Relaxed crystal structures

ZrMoP (P4/nmm), relaxed in r2SCAN:
{"group": "P4/nmm", "origin": 2, "cell": {"a": 3.565, "c": 8.352}, "sites": [["Zr", "2c", 0.25, 0.25, 0.189], ["Mo", "2c", 0.25, 0.25, 0.567], ["P", "2c", 0.25, 0.25, 0.859]]}

HfMoN (P-62m), relaxed in r2SCAN:
{"group": "P-62m", "cell": {"a": 6.587, "c": 3.086}, "sites": [["Hf", "3f", 0.4148, 0, 0], ["Mo", "3g", 0.7596, 0, 0.5], ["N", "1a", 0, 0, 0], ["N", "2d", "1/3", "2/3", 0.5]]}

HfMoP (P4/nmm), relaxed in r2SCAN:
{"group": "P4/nmm", "origin": 2, "cell": {"a": 3.498, "c": 8.43}, "sites": [["Hf", "2c", 0.25, 0.25, 0.2018], ["Mo", "2c", 0.25, 0.25, 0.5717], ["P", "2c", 0.25, 0.25, 0.8686]]}

ZrMoN (P-62m), relaxed in r2SCAN:
{"group": "P-62m", "cell": {"a": 6.584, "c": 3.119}, "sites": [["Zr", "3f", 0.4124, 0, 0], ["Mo", "3g", 0.7588, 0, 0.5], ["N", "1a", 0, 0, 0], ["N", "2d", "1/3", "2/3", 0.5]]}

Zr3Mo3P2N (P-62m), relaxed in r2SCAN:
{"group": "P-62m", "cell": {"a": 6.834, "c": 3.331}, "sites": [["Zr", "3f", 0.393, 0, 0], ["Mo", "3g", 0.7634, 0, 0.5], ["N", "1a", 0, 0, 0], ["P", "2d", "1/3", "2/3", 0.5]]}
